Relaxed crystal structures

Ca2MgMoO6 (P21/c), relaxed in r2SCAN:
{"group": "P2_1/n", "cell": {"a": 5.39, "b": 5.551, "c": 7.685, "beta": 89.89}, "sites": [["Ca", "4e", 0.9881, 0.0523, 0.2479], ["Mg", "2c", 0.5, 0, 0.5], ["Mo", "2b", 0.5, 0, 0], ["O", "4e", 0.0885, 0.4728, 0.2595], ["O", "4e", 0.6918, 0.284, 0.0489], ["O", "4e", 0.2134, 0.195, 0.9563]]}

Mo4Cr4Mn4Si23 (C2), relaxed in r2SCAN:
{"group": "C2", "cell": {"a": 8.851, "b": 15.261, "c": 6.362, "beta": 89.61}, "sites": [["Mn", "4c", 0.2573, 0, 0.002], ["Mn", "4c", 0.8728, 0.1247, 0.6542], ["Mo", "2a", 0, 0.2514, 0], ["Mo", "2a", 0, 0.749, 0], ["Mo", "4c", 0.1272, 0.3774, 0.6636], ["Cr", "4c", 0.375, 0.1253, 0.6684], ["Cr", "4c", 0.6221, 0.3782, 0.6709], ["Si", "2a", 0, 0.5835, 0], ["Si", "2a", 0, 0.4203, 0], ["Si", "2a", 0, 0.9336, 0], ["Si", "4c", 0.2553, 0.3347, 0.003], ["Si", "4c", 0.236, 0.1582, 0.0026], ["Si", "4c", 0.1159, 0.0453, 0.6972], ["Si", "4c", 0.6254, 0.0449, 0.6624], ["Si", "4c", 0.8683, 0.2897, 0.6681], ["Si", "4c", 0.3773, 0.2937, 0.663], ["Si", "4c", 0.1275, 0.205, 0.6642], ["Si", "4c", 0.6277, 0.2074, 0.6625], ["Si", "4c", 0.8695, 0.4639, 0.6741], ["Si", "4c", 0.3776, 0.4646, 0.6602]]}

Mo4Cr4Re4Si23 (C2), relaxed in r2SCAN:
{"group": "C2", "cell": {"a": 8.989, "b": 15.49, "c": 6.45, "beta": 89.69}, "sites": [["Re", "4c", 0.2563, 0, 0.0015], ["Re", "4c", 0.8721, 0.1254, 0.6557], ["Mo", "2a", 0, 0.2539, 0], ["Mo", "2a", 0, 0.7505, 0], ["Mo", "4c", 0.1276, 0.3776, 0.6618], ["Cr", "4c", 0.3778, 0.1272, 0.6688], ["Cr", "4c", 0.6212, 0.3764, 0.67], ["Si", "2a", 0, 0.5871, 0], ["Si", "2a", 0, 0.4181, 0], ["Si", "2a", 0, 0.9267, 0], ["Si", "4c", 0.2547, 0.3328, 0.0033], ["Si", "4c", 0.2396, 0.1636, -0.004], ["Si", "4c", 0.1129, 0.0436, 0.6958], ["Si", "4c", 0.6195, 0.0461, 0.6584], ["Si", "4c", 0.8678, 0.2927, 0.6673], ["Si", "4c", 0.3776, 0.2938, 0.6619], ["Si", "4c", 0.131, 0.209, 0.6691], ["Si", "4c", 0.6232, 0.2095, 0.663], ["Si", "4c", 0.874, 0.464, 0.6676], ["Si", "4c", 0.38, 0.4602, 0.6553]]}

Mo4Cr4Tc4Si23 (P1), relaxed in r2SCAN:
{"group": "P1", "cell": {"a": 8.963, "b": 8.948, "c": 6.433, "alpha": 90.21, "beta": 89.59, "gamma": 119.95}, "sites": [["Tc", "1a", 0.256, 0, 0.002], ["Tc", "1a", 0.743, 0.0012, 0.9946], ["Tc", "1a", 0.0049, 0.2601, 0.6559], ["Tc", "1a", 0.2529, 0.2588, 0.3417], ["Cr", "1a", 0.2574, 0.5189, 0.9984], ["Mo", "1a", 0.7541, 0.509, 0.9983], ["Cr", "1a", 0.4983, 0.756, 0.6632], ["Cr", "1a", 0.2539, 0.757, 0.3339], ["Mo", "1a", 0.5001, 0.2558, 0.6687], ["Mo", "1a", 0.7538, 0.2572, 0.3306], ["Cr", "1a", 0.0056, 0.7597, 0.6663], ["Mo", "1a", 0.7537, 0.7593, 0.331], ["Si", "1a", 0.5861, 0.1731, 0.9988], ["Si", "1a", 0.4154, 0.8336, 0.9976], ["Si", "1a", 0.9312, 0.8574, 0.9938], ["Si", "1a", 0.577, 0.6675, 0.9921], ["Si", "1a", 0.0865, 0.6699, 0.0002], ["Si", "1a", 0.3939, 0.3349, 0.0003], ["Si", "1a", 0.9377, 0.3361, 0.9968], ["Si", "1a", 0.1606, 0.0923, 0.6935], ["Si", "1a", 0.9332, 0.0963, 0.3032], ["Si", "1a", 0.6625, 0.0832, 0.6651], ["Si", "1a", 0.4184, 0.0839, 0.3325], ["Si", "1a", 0.1731, 0.5961, 0.6651], ["Si", "1a", 0.4161, 0.5939, 0.3312], ["Si", "1a", 0.6667, 0.5935, 0.6647], ["Si", "1a", 0.9288, 0.5964, 0.3383], ["Si", "1a", 0.3352, 0.4298, 0.6727], ["Si", "1a", 0.0916, 0.43, 0.3242], ["Si", "1a", 0.8448, 0.4305, 0.6681], ["Si", "1a", 0.5815, 0.425, 0.33], ["Si", "1a", 0.3326, 0.9185, 0.6606], ["Si", "1a", 0.5808, 0.9206, 0.3365], ["Si", "1a", 0.8436, 0.9301, 0.6624], ["Si", "1a", 0.0886, 0.9281, 0.3411]]}

Sr2MgMoO6 (I4/m), relaxed in r2SCAN:
{"group": "I4/m", "cell": {"a": 5.559, "c": 7.959}, "sites": [["Sr", "4d", 0, 0.5, 0.25], ["Mg", "2a", 0, 0, 0], ["Mo", "2b", 0, 0, 0.5], ["O", "4e", 0, 0, 0.259], ["O", "8h", 0.2946, 0.2239, 0]]}

BaSrMgMoO6 (F-43m), relaxed in r2SCAN:
{"group": "F-43m", "cell": {"a": 8.002}, "sites": [["Ba", "4c", 0.25, 0.25, 0.25], ["Sr", "4d", 0.75, 0.75, 0.75], ["Mg", "4a", 0, 0, 0], ["Mo", "4b", 0.5, 0.5, 0.5], ["O", "24f", 0.2601, 0, 0]]}

LiCaYMoO6 (Pc), relaxed in r2SCAN:
{"group": "Pn", "cell": {"a": 5.333, "b": 5.68, "c": 7.567, "beta": 89.01}, "sites": [["Ca", "2a", 0.986, 0.8109, 0.248], ["Y", "2a", 0.0202, 0.6691, 0.7544], ["Li", "2a", 0.5062, 0.7569, 0.4987], ["Mo", "2a", 0.5014, 0.761, -0.0015], ["O", "2a", 0.1215, 0.2081, 0.2592], ["O", "2a", 0.9051, 0.2868, 0.7392], ["O", "2a", 0.6635, 0.0473, 0.0595], ["O", "2a", 0.3174, 0.4755, 0.9396], ["O", "2a", 0.2022, 0.9263, 0.9431], ["O", "2a", 0.7892, 0.5671, 0.0437]]}

NaYMgMoO6 (Pc), relaxed in r2SCAN:
{"group": "Pn", "cell": {"a": 5.318, "b": 5.584, "c": 7.615, "beta": 89.84}, "sites": [["Na", "2a", 0.986, 0.7882, 0.248], ["Y", "2a", 0.0109, 0.6723, 0.7496], ["Mg", "2a", 0.4991, 0.761, 0.497], ["Mo", "2a", 0.4954, 0.7666, -0.0038], ["O", "2a", 0.107, 0.2161, 0.2546], ["O", "2a", 0.9146, 0.2762, 0.7362], ["O", "2a", 0.6675, 0.0522, 0.0517], ["O", "2a", 0.2927, 0.478, 0.9475], ["O", "2a", 0.1966, 0.9337, 0.9385], ["O", "2a", 0.775, 0.5518, 0.0339]]}

Li2Mg2Mo3O8 (Cm), relaxed in PBEsol:
{"group": "Cm", "cell": {"a": 9.937, "b": 5.718, "c": 6.039, "beta": 122.17}, "sites": [["Mg", "2a", 0.996, 0, 0.99], ["Mg", "2a", 0.5184, 0, 0.0168], ["Li", "4b", 0.2712, 0.2437, 0.0492], ["Mo", "2a", 0.028, 0, 0.523], ["Mo", "4b", 0.2449, 0.7808, 0.5226], ["O", "2a", 0.267, 0, 0.8106], ["O", "2a", 0.7657, 0, 0.2984], ["O", "2a", 0.237, 0, 0.2486], ["O", "4b", 0.0062, 0.2377, 0.2458], ["O", "2a", 0.7567, 0, 0.7467], ["O", "4b", 0.4929, 0.2558, 0.7509]]}

NaSrScMoO6 (Pc), relaxed in r2SCAN:
{"group": "Pn", "cell": {"a": 5.58, "b": 5.6, "c": 7.897, "beta": 90.09}, "sites": [["Na", "2a", 0.996, 0.7705, 0.25], ["Sr", "2a", 0.004, 0.7296, 0.749], ["Sc", "2a", 0.5009, 0.7502, 0.4988], ["Mo", "2a", 0.5003, 0.7521, -0.0007], ["O", "2a", 0.0544, 0.2396, 0.2595], ["O", "2a", 0.9374, 0.2579, 0.7371], ["O", "2a", 0.7119, 0.0166, 0.0277], ["O", "2a", 0.2916, 0.4817, 0.9665], ["O", "2a", 0.2352, 0.964, 0.9697], ["O", "2a", 0.7679, 0.5407, 0.0294]]}

Ca2MgMoO6 (P21/c), relaxed in PBEsol:
{"group": "P2_1/n", "cell": {"a": 5.367, "b": 5.544, "c": 7.662, "beta": 89.89}, "sites": [["Ca", "4e", 0.9871, 0.0543, 0.2475], ["Mg", "2c", 0.5, 0, 0.5], ["Mo", "2b", 0.5, 0, 0], ["O", "4e", 0.0916, 0.4709, 0.2596], ["O", "4e", 0.6907, 0.2847, 0.0512], ["O", "4e", 0.2122, 0.1941, 0.955]]}

Ca2MgMoO6 (R3), relaxed in r2SCAN:
{"group": "R3", "cell": {"a": 5.485, "c": 13.374}, "sites": [["Ca", "3a", 0, 0, 0.275], ["Ca", "3a", 0, 0, 0.7773], ["Mg", "3a", 0, 0, 0.5153], ["Mo", "3a", 0, 0, 0.0138], ["O", "9b", 0.0853, 0.3236, 0.0903], ["O", "9b", 0.9236, 0.6871, 0.9272]]}

Ca2MgMoO6 (P-1), relaxed in r2SCAN:
{"group": "P-1", "cell": {"a": 6.362, "b": 6.339, "c": 6.335, "alpha": 92.15, "beta": 92.37, "gamma": 92.87}, "sites": [["Mg", "2i", 0.2293, 0.4324, 0.946], ["Ca", "2i", 0.9356, 0.254, 0.4331], ["Ca", "2i", 0.4332, 0.9229, 0.2392], ["Mo", "1a", 0, 0, 0], ["Mo", "1h", 0.5, 0.5, 0.5], ["O", "2i", 0.9196, 0.0353, 0.7125], ["O", "2i", 0.7182, 0.8925, 0.0426], ["O", "2i", 0.0643, 0.7092, 0.935], ["O", "2i", 0.3912, 0.5364, 0.2172], ["O", "2i", 0.2227, 0.4224, 0.6072], ["O", "2i", 0.5614, 0.2139, 0.4339]]}
